Relaxed structures from a DFT study of a Si dangling bond (backed by three O) near the interface of SiO2 on Si(111) (model 2)

They can include metastable forms and reference structures, such as a clean host or a free molecule. Learned potentials proposed many of the starting structures, and made any amorphous part.

A periodic cell (H3O84Si183, charge +1), relaxed in HSE06:
270
Lattice="11.5491 0 0 0 13.3358 0 0.6041 -0.0856 30.1759" pbc="T T T"
Si 4.103 -0.003 0.768
Si 2.164 3.252 0.82
Si 0.038 0.011 0.881
Si 9.818 3.317 0.95
Si 3.999 6.661 0.856
Si 0.183 6.858 0.923
Si 5.964 9.89 0.862
Si 6.009 3.293 1.01
Si 7.855 6.614 1.033
Si 1.995 9.966 1.001
Si 9.932 9.929 1.088
Si 7.821 0.009 1.168
Si 2.061 5.528 1.549
Si 2.078 12.261 1.495
Si 3.992 8.873 1.649
Si 0.204 2.213 1.668
Si 4.063 2.176 1.692
Si 5.903 5.528 1.721
Si 9.849 5.571 1.654
Si 7.906 8.855 1.717
Si 5.903 12.126 1.708
Si 9.769 12.175 1.783
Si 7.915 2.241 1.867
Si 0.21 8.886 2.091
Si 2.09 12.222 3.924
Si 0.187 2.197 4.037
Si 4.027 2.178 4.048
Si 2.083 5.519 3.959
Si 9.822 5.541 4.03
Si 4.014 8.871 4.024
Si 5.92 5.536 4.067
Si 7.881 8.873 4.073
Si 5.91 12.163 4.061
Si 9.787 12.19 4.118
Si 7.881 2.216 4.178
Si 0.186 8.862 4.353
Si 2.099 1.068 4.818
Si 5.937 1.06 4.847
Si 0.18 4.417 4.82
Si 3.995 4.412 4.815
Si 5.936 7.765 4.831
Si 3.971 11.09 4.815
Si 9.816 1.085 4.874
Si 7.873 4.46 4.855
Si 2.141 7.707 4.871
Si 9.766 7.73 4.909
Si 0.197 11.139 4.88
Si 7.849 11.085 4.86
Si 2.1 1.06 7.184
Si 5.933 1.065 7.198
Si 9.804 1.074 7.227
Si 0.181 4.406 7.18
Si 4.009 4.413 7.181
Si 7.871 4.438 7.206
Si 2.124 7.724 7.214
Si 9.774 7.732 7.245
Si 5.937 7.759 7.192
Si 0.187 11.116 7.221
Si 4.001 11.089 7.177
Si 7.859 11.083 7.202
Si 0.179 -0.02 8.023
Si 2.098 3.279 7.963
Si 5.941 3.298 7.953
Si 9.794 3.305 7.968
Si 0.177 6.626 7.967
Si 4.033 6.629 7.999
Si 7.841 6.644 8.017
Si 2.096 9.965 7.966
Si 5.928 9.983 7.968
Si 9.796 9.98 7.961
Si 4.016 13.295 8.004
Si 7.854 13.299 7.989
Si 2.107 3.262 10.318
Si 5.948 3.293 10.313
Si 9.796 3.291 10.32
Si 4.019 6.64 10.348
Si 11.727 6.621 10.315
Si 2.1 9.975 10.313
Si 5.946 9.982 10.324
Si 9.796 9.978 10.312
Si 7.842 13.29 10.348
Si 7.845 6.638 10.361
Si 4.027 13.294 10.372
Si 11.72 13.299 10.37
Si 4.041 2.186 11.143
Si 7.868 2.177 11.107
Si 11.716 2.183 11.123
Si 2.099 5.482 11.072
Si 5.918 5.506 11.117
Si 9.787 5.518 11.073
Si 4.022 8.889 11.104
Si 7.871 8.874 11.105
Si 11.724 8.857 11.066
Si 2.1 12.181 11.14
Si 9.77 12.195 11.113
Si 5.928 12.168 11.198
Si 2.096 5.445 13.409
Si 9.784 5.511 13.407
Si 11.734 8.856 13.404
Si 4.068 2.187 13.513
Si 7.88 2.17 13.462
Si 11.714 2.171 13.474
Si 5.896 5.503 13.459
Si 4.026 8.895 13.458
Si 7.888 8.868 13.456
Si 2.074 12.197 13.503
Si 9.744 12.208 13.463
Si 5.939 12.155 13.6
Si 2.122 7.683 14.068
Si 2.119 1.095 14.236
Si 7.844 4.411 14.164
Si 11.688 4.393 14.2
Si 5.941 7.747 14.162
Si 9.823 7.734 14.164
Si 11.661 11.088 14.188
Si 5.988 1.056 14.332
Si 9.792 1.077 14.309
Si 3.994 4.398 14.344
Si 7.895 11.049 14.36
Si 3.946 11.092 14.403
Si 2.22 7.579 16.364
Si 7.815 4.448 16.481
Si 11.666 4.39 16.534
Si 9.917 7.716 16.489
Si 5.976 7.777 16.48
Si 11.637 11.13 16.524
Si 2.15 1.122 16.579
Si 6.104 1.062 16.704
Si 9.799 1.092 16.694
Si 3.985 4.38 16.747
Si 7.981 11.011 16.746
Si 4.002 11.193 16.904
Si 1.879 9.759 17.042
Si 7.926 6.683 17.173
Si 11.841 6.594 17.263
Si 11.794 0.021 17.358
Si 1.962 3.299 17.438
Si 5.982 3.311 17.406
Si 9.678 3.381 17.368
Si 4.137 6.65 17.407
Si 5.976 9.957 17.361
Si 9.913 9.82 17.512
Si 4.098 0.235 17.566
Si 7.979 13.201 17.607
O 1.695 9.508 18.706
O 7.902 6.746 18.803
H 6.096 3.368 18.891
O 11.898 0.082 19.003
O 9.418 3.618 18.983
O 4.202 6.884 19.036
O 4.184 0.749 19.138
O 1.639 3.205 19.053
Si 2.845 10.516 19.177
Si 0.55 6.659 19.593
Si 5.697 9.747 19.65
Si 10.174 9.099 19.81
O 2.204 11.782 19.847
O 4.071 9.844 19.919
O 10.94 7.691 20.028
Si 8.309 13.269 19.996
O 9.109 1.302 20.137
Si 7.63 7.564 20.145
O 11.878 5.179 20.227
O 1.941 7.213 20.208
O 6.202 8.319 20.187
O 8.671 8.787 20.329
Si 1.213 12.996 20.29
Si 9.535 2.819 20.385
Si 0.846 3.646 20.398
Si 3.463 6.756 20.475
O 6.352 10.939 20.506
Si 3.848 0.712 20.735
O 9.21 12.113 20.702
O 11.102 2.761 20.756
O 10.885 10.173 20.781
O 6.944 0.059 20.872
O 2.234 0.755 20.867
O 3.544 5.198 20.884
O 7.647 6.429 21.264
O 4.447 12.639 21.256
Si 5.991 12.214 21.431
O 11.749 12.557 21.436
O 8.585 3.43 21.527
Si 10.49 11.552 21.52
O 1.842 3.422 21.646
O 4.486 1.86 21.663
O 4.055 7.552 21.744
Si 2.848 4.549 22.195
O 1.868 5.678 22.853
Si 7.593 6.461 22.868
Si 7.944 3.458 23.019
O 5.093 9.514 23.032
O 6.226 11.903 22.981
Si 4.893 2.555 23.085
O 6.506 2.716 23.07
O 4.021 3.942 23.127
Si 4.819 7.924 23.114
O 10.262 11.31 23.086
O 6.222 7.161 23.313
O 8.911 7.254 23.32
O 7.638 4.975 23.449
O 11.044 4.561 23.672
Si 0.674 5.652 23.944
Si 5.905 10.614 23.896
O 9.056 2.866 24.05
O 11.441 7.079 24.141
O 7.333 9.988 24.288
O 4.501 1.733 24.415
O 3.944 7.559 24.428
Si 9.895 7.417 24.577
Si 10.706 11.585 24.621
O 11.594 2.256 24.727
Si 10.467 3.399 24.668
O 11.373 13.043 24.777
O 4.984 11.06 25.133
O 9.603 8.888 25.151
O 11.808 10.521 25.159
O 2.251 0.808 25.294
O 1.458 5.142 25.262
Si 0.636 0.942 25.445
Si 8.463 9.999 25.43
O 9.312 11.387 25.452
O 9.439 6.404 25.744
Si 3.695 1.393 25.782
Si 3.921 7.546 26.048
O 10.243 3.993 26.174
O 2.584 10.783 26.26
Si 4.163 10.542 26.432
O 2.421 7.201 26.539
O 4.403 8.965 26.625
Si 1.025 10.547 26.587
O 4.615 0.395 26.668
O 3.427 2.682 26.72
Si 1.591 5.829 26.714
O 4.911 6.447 26.685
Si 10.177 5.474 26.828
O 7.606 9.755 26.781
O 11.882 1.016 27.029
O 11.627 6.075 27.191
O 0.747 9.201 27.454
O 12.012 11.775 27.456
O 6.963 12.797 27.609
O 2.346 4.851 27.726
O 4.742 11.35 27.697
O 9.731 13.095 27.695
Si 5.338 12.851 27.824
Si 3.404 3.663 27.992
Si 11.33 13.149 27.951
Si 5.317 5.886 28.145
O 4.879 4.323 28.188
O 9.355 5.536 28.216
O 6.895 6.097 28.314
Si 7.873 9.604 28.367
Si 8.378 12.569 28.394
O 8.633 8.167 28.498
O 8.632 10.991 28.759
Si 8.313 6.605 28.901
H 9.842 3.767 29.024
Si 0.784 8.953 29.053
O 4.947 0.043 29.306
O 2.93 2.946 29.36
O 4.586 6.65 29.375
O 6.598 9.579 29.378
O 11.803 0.037 29.465
O 10.382 3.116 29.484
O 0.782 7.384 29.536
O 2.164 9.646 29.59
O 8.262 0.109 29.728
H 6.722 3.167 29.703
O 11.019 9.684 29.683

A periodic cell (H3O84Si183, charge +1), relaxed in HSE06:
270
Lattice="11.5491 0 0 0 13.3358 0 0.6041 -0.0856 30.1759" pbc="T T T"
Si 4.111 0.009 0.759
Si 2.177 3.255 0.827
Si 0.049 0.016 0.878
Si 9.834 3.319 0.945
Si 4.006 6.664 0.876
Si 0.195 6.865 0.916
Si 5.969 9.892 0.875
Si 6.021 3.301 1.006
Si 7.865 6.615 1.048
Si 2.008 9.973 0.998
Si 9.944 9.935 1.081
Si 7.824 0.012 1.161
Si 2.091 12.268 1.49
Si 2.068 5.531 1.555
Si 0.218 2.216 1.665
Si 4.077 2.183 1.691
Si 5.913 5.53 1.73
Si 9.865 5.574 1.65
Si 3.999 8.877 1.659
Si 7.92 8.86 1.716
Si 5.908 12.132 1.706
Si 9.778 12.182 1.772
Si 7.928 2.246 1.855
Si 0.221 8.893 2.084
Si 2.108 12.229 3.918
Si 0.207 2.204 4.029
Si 4.046 2.185 4.044
Si 2.099 5.523 3.963
Si 9.841 5.547 4.027
Si 4.03 8.877 4.028
Si 5.937 5.539 4.074
Si 7.9 8.879 4.069
Si 5.924 12.171 4.057
Si 9.805 12.198 4.107
Si 7.899 2.224 4.166
Si 0.203 8.87 4.346
Si 2.117 1.075 4.811
Si 5.957 1.07 4.838
Si 0.198 4.42 4.818
Si 4.013 4.415 4.818
Si 5.955 7.77 4.827
Si 3.988 11.098 4.813
Si 7.867 11.093 4.847
Si 9.837 1.095 4.858
Si 7.894 4.465 4.855
Si 2.157 7.714 4.867
Si 9.785 7.737 4.903
Si 0.214 11.148 4.872
Si 2.123 1.069 7.176
Si 5.96 1.076 7.186
Si 9.832 1.087 7.206
Si 0.205 4.408 7.176
Si 4.034 4.413 7.183
Si 7.896 4.444 7.208
Si 2.147 7.731 7.207
Si 9.797 7.74 7.239
Si 5.962 7.765 7.185
Si 0.21 11.126 7.214
Si 4.025 11.097 7.171
Si 7.885 11.093 7.186
Si 0.2 -0.007 8.012
Si 7.888 -0.023 7.959
Si 2.121 3.284 7.964
Si 5.968 3.301 7.961
Si 9.82 3.312 7.969
Si 0.2 6.628 7.951
Si 4.056 6.632 7.985
Si 7.866 6.653 8.012
Si 2.12 9.973 7.957
Si 5.957 9.991 7.952
Si 9.819 9.99 7.95
Si 4.043 13.307 7.988
Si 7.886 -0.028 10.307
Si 2.134 3.268 10.321
Si 5.983 3.292 10.327
Si 9.827 3.299 10.324
Si 0.206 6.621 10.292
Si 4.046 6.644 10.329
Si 2.131 9.984 10.302
Si 5.983 9.993 10.303
Si 9.823 9.989 10.301
Si 4.06 -0.03 10.35
Si 11.745 -0.02 10.358
Si 7.873 6.649 10.356
Si 11.75 8.855 11.03
Si 4.066 2.188 11.147
Si 7.912 2.173 11.119
Si 11.745 2.194 11.137
Si 2.125 5.49 11.065
Si 5.944 5.514 11.103
Si 9.818 5.53 11.065
Si 4.063 8.892 11.073
Si 7.902 8.885 11.102
Si 2.127 12.201 11.109
Si 5.983 12.193 11.144
Si 9.797 12.21 11.1
Si 2.125 5.465 13.405
Si 5.923 5.51 13.441
Si 9.813 5.527 13.4
Si 11.766 8.848 13.358
Si 4.08 8.92 13.415
Si 4.091 2.182 13.521
Si 7.94 2.154 13.485
Si 11.751 2.184 13.497
Si 7.919 8.883 13.459
Si 2.123 12.208 13.46
Si 6.001 12.187 13.521
Si 9.782 12.215 13.452
Si 2.171 7.715 14.024
Si 7.874 4.41 14.122
Si 11.706 11.075 14.101
Si 11.714 4.421 14.212
Si 9.857 7.747 14.166
Si 5.974 7.751 14.158
Si 2.141 1.087 14.264
Si 6.025 1.063 14.325
Si 4.02 4.402 14.324
Si 4.038 11.137 14.302
Si 9.864 1.06 14.367
Si 7.921 11.071 14.354
Si 2.274 7.713 16.314
Si 7.84 4.421 16.427
Si 11.687 11.044 16.409
Si 9.93 7.736 16.504
Si 6.014 7.772 16.485
Si 2.161 1.096 16.624
Si 11.68 4.433 16.56
Si 6.113 1.07 16.702
Si 3.997 4.383 16.722
Si 4.035 11.216 16.695
Si 9.927 1.03 16.787
Si 7.963 11.034 16.755
Si 2.074 9.925 17.012
Si 7.961 6.637 17.166
Si 0.383 6.68 17.206
Si 9.69 3.348 17.344
Si 4.122 6.664 17.335
Si 5.93 9.976 17.322
Si 1.97 3.304 17.412
Si 5.999 3.321 17.378
Si 0.368 13.137 17.424
Si 4.119 0.178 17.536
Si 9.915 9.865 17.472
Si 8.008 13.239 17.603
O 1.632 9.613 18.592
O 7.938 6.607 18.806
H 6.121 3.395 18.862
O 9.283 3.579 18.934
O 1.617 3.276 19.032
O 4.06 6.905 18.984
O 0.691 12.648 18.979
O 4.158 0.615 19.142
Si 0.625 6.888 19.537
Si 5.59 9.668 19.593
Si 10.085 9.169 19.774
O 3.979 9.589 19.935
Si 8.274 -0.018 19.99
O 10.995 7.833 20.03
O 6.157 8.216 20.022
Si 2.39 9.603 19.978
Si 7.592 7.488 20.091
O 0.619 5.437 20.247
O 9.156 1.3 20.256
O 2.059 7.832 20.327
O 8.616 8.721 20.264
Si 9.478 2.871 20.368
Si 0.867 3.802 20.355
Si 3.541 6.907 20.495
O 6.292 10.797 20.505
Si 1.227 12.429 20.488
Si 3.816 0.51 20.729
O 11.042 3.059 20.701
O 6.845 0.028 20.772
O 3.349 5.36 20.839
O 1.888 10.92 20.752
O 9.038 12.104 20.76
O 2.229 0.288 20.869
O 10.705 10.192 20.851
O 7.563 6.43 21.284
O 4.447 12.463 21.252
Si 6.005 12.12 21.386
O 8.51 3.475 21.499
O 11.537 12.589 21.484
O 1.825 3.457 21.608
Si 10.305 11.565 21.599
O 4.357 1.712 21.668
O 4.198 7.533 21.802
Si 2.81 4.596 22.171
O 1.858 5.69 22.905
Si 7.596 6.448 22.887
O 6.297 11.891 22.946
Si 4.836 2.506 23.015
O 6.455 2.661 22.988
Si 7.874 3.448 22.991
O 4.049 3.95 22.972
O 5.085 9.54 23.084
Si 4.889 7.948 23.204
O 10.11 11.31 23.165
O 8.973 7.163 23.293
O 7.538 4.953 23.448
O 6.305 7.235 23.427
O 11.025 4.566 23.69
Si 5.922 10.653 23.911
O 9.008 2.877 24.015
Si 0.663 5.637 23.995
O 11.456 7.074 24.197
O 7.332 10.002 24.312
O 4.441 1.785 24.4
O 3.953 7.546 24.453
Si 9.894 7.394 24.589
O 11.538 2.244 24.711
Si 10.418 3.393 24.659
Si 10.651 11.582 24.671
O 11.328 13.038 24.8
O 9.573 8.868 25.131
O 4.993 11.119 25.136
O 11.78 10.521 25.157
O 2.216 0.825 25.291
O 1.452 5.106 25.299
Si 0.599 0.947 25.446
Si 8.445 9.974 25.465
O 9.294 11.357 25.557
Si 3.66 1.417 25.776
O 9.418 6.396 25.759
Si 3.904 7.561 26.077
O 10.195 3.979 26.168
O 2.569 10.82 26.222
Si 4.147 10.582 26.417
O 2.402 7.196 26.543
O 4.371 9.001 26.609
Si 1.017 10.564 26.577
O 4.601 0.425 26.652
O 3.396 2.703 26.718
Si 1.578 5.821 26.741
O 4.905 6.479 26.715
Si 10.152 5.456 26.839
O 7.571 9.695 26.795
O 11.859 1.036 27.03
O 11.606 6.053 27.196
O 0.765 9.217 27.449
O 12.001 11.793 27.443
O 6.951 12.807 27.589
O 4.714 11.382 27.691
O 9.722 13.109 27.706
O 2.342 4.866 27.766
Si 5.326 12.879 27.811
Si 3.4 3.671 28.003
Si 11.321 13.163 27.955
O 4.879 4.329 28.18
O 9.34 5.521 28.228
Si 5.315 5.894 28.164
O 6.892 6.104 28.328
Si 7.863 9.59 28.38
Si 8.362 12.569 28.383
O 8.643 8.162 28.521
O 8.617 10.989 28.732
Si 8.313 6.601 28.921
H 9.84 3.749 29.024
Si 0.799 8.964 29.049
O 4.948 0.07 29.296
O 2.942 2.942 29.366
O 4.583 6.65 29.393
O 6.592 9.573 29.391
O 11.813 0.045 29.461
O 10.405 3.115 29.477
O 0.798 7.392 29.526
O 2.18 9.654 29.584
O 8.235 0.1 29.721
H 6.728 3.183 29.697
O 11.031 9.694 29.675

A periodic cell (H3O84Si183, net moment 1 μB), relaxed in HSE06:
270
Lattice="11.5491 0 0 0 13.3358 0 0.6041 -0.0856 30.1759" pbc="T T T"
Si 2.174 3.25 0.808
Si 4.109 13.331 0.756
Si 0.044 0.013 0.872
Si 9.828 3.32 0.943
Si 4.005 6.661 0.853
Si 0.192 6.859 0.916
Si 5.971 9.889 0.858
Si 6.018 3.295 1.002
Si 7.863 6.613 1.028
Si 2.002 9.967 0.995
Si 9.941 9.929 1.08
Si 7.827 0.009 1.157
Si 2.068 5.526 1.543
Si 2.085 12.264 1.491
Si 3.999 8.873 1.646
Si 0.214 2.215 1.659
Si 4.072 2.175 1.683
Si 5.91 5.529 1.718
Si 9.858 5.573 1.651
Si 7.915 8.855 1.712
Si 5.909 12.126 1.702
Si 9.776 12.177 1.775
Si 7.924 2.242 1.856
Si 0.218 8.887 2.085
Si 2.1 12.228 3.921
Si 0.201 2.204 4.029
Si 4.039 2.181 4.04
Si 2.093 5.522 3.954
Si 9.833 5.547 4.027
Si 4.024 8.875 4.021
Si 5.93 5.541 4.064
Si 7.893 8.877 4.069
Si 5.921 12.167 4.056
Si 9.798 12.195 4.111
Si 7.892 2.222 4.168
Si 0.197 8.867 4.347
Si 2.11 1.075 4.817
Si 5.95 1.066 4.844
Si 0.191 4.422 4.819
Si 4.005 4.415 4.812
Si 5.947 7.769 4.829
Si 3.982 11.096 4.813
Si 9.83 1.093 4.863
Si 7.885 4.465 4.852
Si 2.151 7.711 4.868
Si 9.777 7.736 4.909
Si 0.207 11.145 4.877
Si 7.861 11.089 4.856
Si 2.114 1.072 7.185
Si 5.951 1.072 7.195
Si 9.822 1.086 7.213
Si 0.195 4.416 7.181
Si 4.021 4.418 7.178
Si 7.884 4.446 7.204
Si 2.137 7.731 7.211
Si 9.787 7.742 7.246
Si 5.95 7.766 7.189
Si 0.2 11.125 7.218
Si 4.014 11.097 7.175
Si 7.876 11.091 7.199
Si 0.191 -0.01 8.019
Si 2.11 3.291 7.971
Si 5.954 3.305 7.953
Si 9.808 3.315 7.968
Si 0.191 6.635 7.971
Si 4.045 6.634 7.996
Si 7.854 6.653 8.017
Si 2.109 9.973 7.965
Si 5.943 9.99 7.966
Si 9.812 9.989 7.965
Si 4.031 13.305 8
Si 7.88 13.31 7.98
Si 2.119 3.281 10.33
Si 5.962 3.302 10.315
Si 9.811 3.304 10.322
Si 4.033 6.65 10.343
Si 11.743 6.635 10.32
Si 2.117 9.986 10.311
Si 5.962 9.992 10.32
Si 9.816 9.988 10.319
Si 7.877 13.304 10.336
Si 11.735 -0.025 10.365
Si 7.859 6.65 10.362
Si 4.045 13.305 10.365
Si 4.053 2.195 11.142
Si 7.885 2.187 11.11
Si 11.729 2.194 11.128
Si 2.113 5.504 11.092
Si 5.931 5.516 11.116
Si 9.802 5.532 11.076
Si 4.038 8.894 11.1
Si 7.887 8.887 11.108
Si 11.744 8.87 11.078
Si 2.112 12.197 11.133
Si 9.795 12.203 11.132
Si 5.966 12.19 11.169
Si 2.11 5.487 13.437
Si 9.799 5.529 13.412
Si 4.045 8.926 13.448
Si 11.764 8.872 13.419
Si 4.078 2.194 13.512
Si 7.896 2.182 13.468
Si 11.729 2.182 13.481
Si 5.907 5.518 13.458
Si 7.904 8.881 13.461
Si 2.109 12.204 13.488
Si 5.979 12.178 13.55
Si 9.785 12.203 13.491
Si 2.151 7.726 14.129
Si 2.131 1.097 14.239
Si 7.856 4.427 14.162
Si 11.703 4.408 14.204
Si 5.95 7.763 14.158
Si 9.844 7.752 14.169
Si 11.712 11.092 14.229
Si 6.002 1.065 14.324
Si 9.807 1.083 14.316
Si 4.003 4.406 14.338
Si 4.014 11.135 14.357
Si 7.911 11.063 14.367
Si 2.207 7.697 16.441
Si 11.664 4.401 16.539
Si 7.811 4.459 16.48
Si 9.918 7.724 16.497
Si 5.965 7.787 16.477
Si 2.149 1.111 16.586
Si 11.703 11.086 16.574
Si 6.075 1.059 16.7
Si 9.805 1.082 16.703
Si 3.978 4.386 16.736
Si 7.957 10.998 16.763
Si 3.996 11.185 16.759
Si 7.919 6.699 17.166
Si 2.044 9.889 17.231
Si 11.853 6.608 17.257
Si 5.919 9.971 17.347
Si 11.795 -0.013 17.358
Si 1.958 3.293 17.427
Si 5.974 3.312 17.388
Si 9.673 3.376 17.351
Si 4.116 6.657 17.387
Si 4.084 0.164 17.543
Si 9.916 9.837 17.506
Si 7.96 13.203 17.591
O 7.905 6.779 18.797
O 1.681 9.522 18.81
H 6.09 3.372 18.874
O 11.908 0.042 19.002
O 1.636 3.222 19.047
O 9.395 3.607 18.967
O 4.237 6.828 19.03
O 4.171 0.656 19.133
Si 0.553 6.667 19.585
Si 5.575 9.759 19.633
Si 10.175 9.117 19.801
O 3.99 9.8 19.953
O 2.131 11.705 20.006
Si 8.261 13.271 19.983
O 9.085 1.29 20.147
Si 7.61 7.603 20.132
O 10.98 7.73 20.052
Si 2.409 10.111 20.141
O 11.867 5.19 20.234
O 1.97 7.183 20.202
O 6.191 8.361 20.162
Si 1.18 12.967 20.324
Si 9.517 2.808 20.364
Si 0.828 3.65 20.384
O 8.685 8.79 20.353
Si 3.491 6.706 20.456
O 6.272 10.963 20.455
Si 3.813 0.685 20.721
O 11.083 2.763 20.735
O 9.13 12.104 20.719
O 10.873 10.222 20.764
O 6.891 0.072 20.856
O 2.202 0.758 20.855
O 3.542 5.15 20.875
O 7.602 6.46 21.251
O 4.405 12.647 21.336
Si 5.952 12.214 21.414
O 8.571 3.431 21.509
Si 10.436 11.583 21.519
O 11.646 12.646 21.46
O 4.457 1.864 21.626
O 1.806 3.414 21.649
O 4.085 7.485 21.741
Si 2.832 4.526 22.186
O 1.867 5.669 22.849
Si 7.586 6.461 22.851
O 6.488 2.707 23.049
Si 7.924 3.453 22.994
O 5.074 9.493 23.025
O 6.246 11.872 22.954
Si 4.873 2.535 23.052
O 3.997 3.918 23.13
Si 4.822 7.899 23.11
O 10.23 11.298 23.086
O 8.92 7.23 23.303
O 7.62 4.97 23.423
O 6.233 7.165 23.35
O 11.034 4.557 23.664
Si 0.67 5.641 23.932
Si 5.901 10.595 23.871
O 9.036 2.866 24.035
O 11.443 7.071 24.14
O 7.322 9.961 24.283
O 4.494 1.706 24.388
O 3.933 7.54 24.418
Si 9.893 7.405 24.563
Si 10.687 11.576 24.613
O 11.573 2.247 24.715
Si 10.449 3.392 24.651
O 11.355 13.033 24.779
O 9.595 8.874 25.14
O 4.983 11.052 25.112
O 11.795 10.517 25.154
O 2.239 0.807 25.284
O 1.448 5.126 25.254
Si 0.623 0.937 25.433
Si 8.453 9.982 25.42
O 9.298 11.371 25.456
O 9.437 6.398 25.737
Si 3.691 1.383 25.759
Si 3.912 7.537 26.036
O 10.229 3.982 26.162
O 2.58 10.788 26.24
Si 4.159 10.539 26.408
O 2.415 7.186 26.533
O 4.386 8.961 26.608
Si 1.022 10.548 26.574
O 4.608 0.386 26.653
O 3.437 2.674 26.702
Si 1.586 5.814 26.703
O 4.909 6.448 26.681
Si 10.172 5.463 26.817
O 7.598 9.737 26.774
O 11.877 1.016 27.019
O 11.623 6.056 27.188
O 0.755 9.202 27.446
O 12.014 11.774 27.451
O 6.962 12.793 27.596
O 2.346 4.837 27.714
O 4.741 11.341 27.677
O 9.731 13.091 27.687
Si 5.335 12.843 27.807
Si 11.331 13.148 27.942
Si 3.409 3.653 27.976
Si 5.316 5.885 28.138
O 4.883 4.32 28.175
O 9.35 5.527 28.207
O 6.894 6.098 28.309
Si 7.873 9.597 28.358
Si 8.377 12.563 28.381
O 8.638 8.162 28.494
O 8.631 10.985 28.744
Si 8.315 6.6 28.895
H 9.851 3.777 29.021
Si 0.793 8.954 29.045
O 4.946 0.033 29.292
O 2.941 2.938 29.347
O 4.586 6.645 29.37
O 6.601 9.574 29.374
O 11.806 0.04 29.456
O 10.392 3.123 29.476
O 0.791 7.385 29.528
O 2.172 9.648 29.583
O 8.26 0.102 29.716
H 6.729 3.173 29.694
O 11.027 9.685 29.674
